Relaxed structures: Fm-3m Au(111) on P63/mmc Ru(0001)

12 cells of Au(111) on 13 of Ru(0001), with [1-21] along [7-5-20]; the film is strained by −3.4% and −3.4% in the plane and +4.5% along its normal. The learned potential PET-MAD placed the film on the substrate, for up to three pairs of terminations. DFT then relaxed up to 6 Å on each side of the interface, with the rest of the substrate held and the rest of the film rigid, and the same atoms of each slab alone.

The interface (Au60Ru78), relaxed in r2SCAN+rVV10:
138
Lattice="-2.6992 9.3502 0 -6.7479 -7.0126 0 0 0 38.4" pbc="T T F"
Ru -6.747 -5.455 7.675
Ru -5.397 -3.118 7.675
Ru -6.747 -0.78 7.675
Ru -4.048 -0.78 7.675
Ru -1.349 -0.78 7.675
Ru -8.097 1.557 7.675
Ru -5.397 1.557 7.675
Ru -2.698 1.557 7.675
Ru -6.747 3.895 7.675
Ru -4.048 3.895 7.675
Ru -1.349 3.895 7.675
Ru -5.397 6.232 7.675
Ru -2.698 6.232 7.675
Ru -6.748 -3.896 9.727
Ru -4.049 -3.896 9.727
Ru -8.097 -1.558 9.727
Ru -5.398 -1.558 9.727
Ru -2.699 -1.558 9.727
Ru -6.748 0.78 9.727
Ru -4.049 0.78 9.727
Ru -1.349 0.78 9.727
Ru -8.097 3.117 9.727
Ru -5.398 3.117 9.727
Ru -2.699 3.117 9.727
Ru -4.049 5.455 9.727
Ru -2.699 7.792 9.727
Ru -6.749 -5.455 11.879
Ru -5.399 -3.118 11.879
Ru -6.749 -0.78 11.879
Ru -4.049 -0.78 11.879
Ru -1.35 -0.78 11.879
Ru -8.098 1.557 11.879
Ru -5.399 1.557 11.879
Ru -2.7 1.557 11.879
Ru -6.749 3.895 11.879
Ru -4.049 3.895 11.879
Ru -1.35 3.895 11.879
Ru -5.399 6.232 11.879
Ru -2.7 6.232 11.879
Ru -6.75 -3.884 14.028
Ru -4.054 -3.884 14.029
Ru -8.098 -1.551 14.035
Ru -5.397 -1.546 14.033
Ru -2.697 -1.549 14.028
Ru -6.748 0.788 14.043
Ru -4.048 0.79 14.034
Ru -1.348 0.786 14.029
Ru -8.101 3.125 14.036
Ru -5.403 3.125 14.035
Ru -2.703 3.124 14.029
Ru -4.054 5.461 14.029
Ru -2.698 7.798 14.036
Ru -5.404 6.235 16.149
Ru -6.754 -5.44 16.154
Ru -5.416 -3.101 16.153
Ru -6.753 -0.774 16.165
Ru -4.043 -0.768 16.155
Ru -1.337 -0.776 16.155
Ru -8.097 1.56 16.168
Ru -5.402 1.559 16.167
Ru -2.69 1.558 16.153
Ru -6.764 3.903 16.155
Ru -4.057 3.884 16.153
Ru -1.36 3.89 16.152
Ru -2.701 6.221 16.154
Ru -6.751 -3.855 18.215
Ru -4.057 -3.873 18.174
Ru -8.108 -1.556 18.207
Ru -2.687 -1.556 18.173
Ru -5.388 -1.52 18.198
Ru -6.752 0.787 18.231
Ru -4.039 0.784 18.202
Ru -1.318 0.769 18.21
Ru -8.104 3.132 18.204
Ru -5.435 3.123 18.198
Ru -2.725 3.107 18.212
Ru -4.064 5.448 18.175
Ru -2.687 7.768 18.197
Au -6.472 -5.108 20.639
Au -7.872 -0.31 20.648
Au -2.507 1.195 20.64
Au -7.08 2.359 20.643
Au -1.724 3.952 20.63
Au -5.815 -2.407 20.708
Au -5.176 0.331 20.654
Au -4.396 3.17 20.699
Au -3.171 8.635 20.709
Au -3.153 -1.562 20.8
Au -6.44 5.057 20.791
Au -3.776 5.915 20.786
Au -1.292 2.365 23.138
Au -5.352 -3.873 23.221
Au -7.374 -1.921 23.167
Au -4.681 -1.138 23.225
Au -1.965 -0.348 23.216
Au -6.694 0.806 23.161
Au -3.991 1.579 23.168
Au -8.711 2.762 23.17
Au -6.013 3.517 23.218
Au -3.308 4.301 23.209
Au -2.634 7.05 23.216
Au -5.339 6.257 23.269
Au -6.904 -3.484 25.686
Au -4.205 -2.705 25.686
Au -6.229 -0.757 25.686
Au -3.53 0.022 25.686
Au -0.831 0.801 25.686
Au -8.253 1.191 25.686
Au -5.554 1.97 25.686
Au -2.855 2.749 25.686
Au -7.579 3.918 25.686
Au -4.879 4.697 25.686
Au -2.18 5.476 25.686
Au -4.205 7.424 25.686
Au -6.447 -5.044 28.178
Au -5.772 -2.317 28.178
Au -3.073 -1.537 28.178
Au -7.796 -0.369 28.178
Au -5.097 0.411 28.178
Au -2.398 1.19 28.178
Au -7.122 2.359 28.178
Au -4.423 3.138 28.178
Au -1.723 3.917 28.178
Au -6.447 5.086 28.178
Au -3.748 5.865 28.178
Au -3.073 8.592 28.178
Au -5.322 -3.877 30.732
Au -7.347 -1.929 30.732
Au -4.647 -1.15 30.732
Au -1.948 -0.371 30.732
Au -6.672 0.798 30.732
Au -3.973 1.577 30.732
Au -1.274 2.357 30.732
Au -8.696 2.746 30.732
Au -5.997 3.525 30.732
Au -3.298 4.304 30.732
Au -5.322 6.252 30.732
Au -2.623 7.032 30.732

The strained slab of Fm-3m Au(111) alone (Au60), relaxed in r2SCAN+rVV10:
60
Lattice="-2.6992 9.3502 0 -6.7479 -7.0126 0 0 0 24" pbc="T T F"
Au -6.492 -5.047 7.022
Au -5.817 -2.32 7.022
Au -3.118 -1.541 7.022
Au -7.842 -0.372 7.022
Au -5.143 0.407 7.021
Au -2.444 1.186 7.022
Au -7.167 2.355 7.022
Au -4.468 3.134 7.021
Au -1.769 3.913 7.022
Au -6.492 5.082 7.022
Au -3.793 5.861 7.022
Au -3.118 8.588 7.023
Au -5.366 -3.874 9.552
Au -7.39 -1.926 9.552
Au -4.691 -1.147 9.551
Au -1.992 -0.368 9.552
Au -6.715 0.801 9.552
Au -4.016 1.58 9.552
Au -1.317 2.359 9.551
Au -8.74 2.749 9.552
Au -6.04 3.528 9.552
Au -3.341 4.307 9.552
Au -5.366 6.255 9.552
Au -2.666 7.034 9.552
Au -6.922 -3.476 12.006
Au -4.223 -2.697 12.006
Au -6.247 -0.749 12.006
Au -3.548 0.03 12.006
Au -0.849 0.809 12.006
Au -8.272 1.199 12.006
Au -5.572 1.978 12.006
Au -2.873 2.757 12.006
Au -7.597 3.926 12.006
Au -4.898 4.705 12.006
Au -2.199 5.484 12.006
Au -4.223 7.432 12.006
Au -6.465 -5.036 14.498
Au -5.79 -2.309 14.498
Au -3.091 -1.529 14.498
Au -7.815 -0.361 14.498
Au -5.116 0.419 14.498
Au -2.416 1.198 14.498
Au -7.14 2.367 14.498
Au -4.441 3.146 14.498
Au -1.742 3.925 14.498
Au -6.465 5.094 14.498
Au -3.766 5.873 14.498
Au -3.091 8.6 14.498
Au -5.341 -3.869 17.052
Au -7.365 -1.921 17.052
Au -4.666 -1.142 17.052
Au -1.967 -0.363 17.052
Au -6.69 0.806 17.052
Au -3.991 1.585 17.052
Au -1.292 2.365 17.052
Au -8.715 2.754 17.052
Au -6.015 3.533 17.052
Au -3.316 4.312 17.052
Au -5.341 6.26 17.052
Au -2.642 7.04 17.052
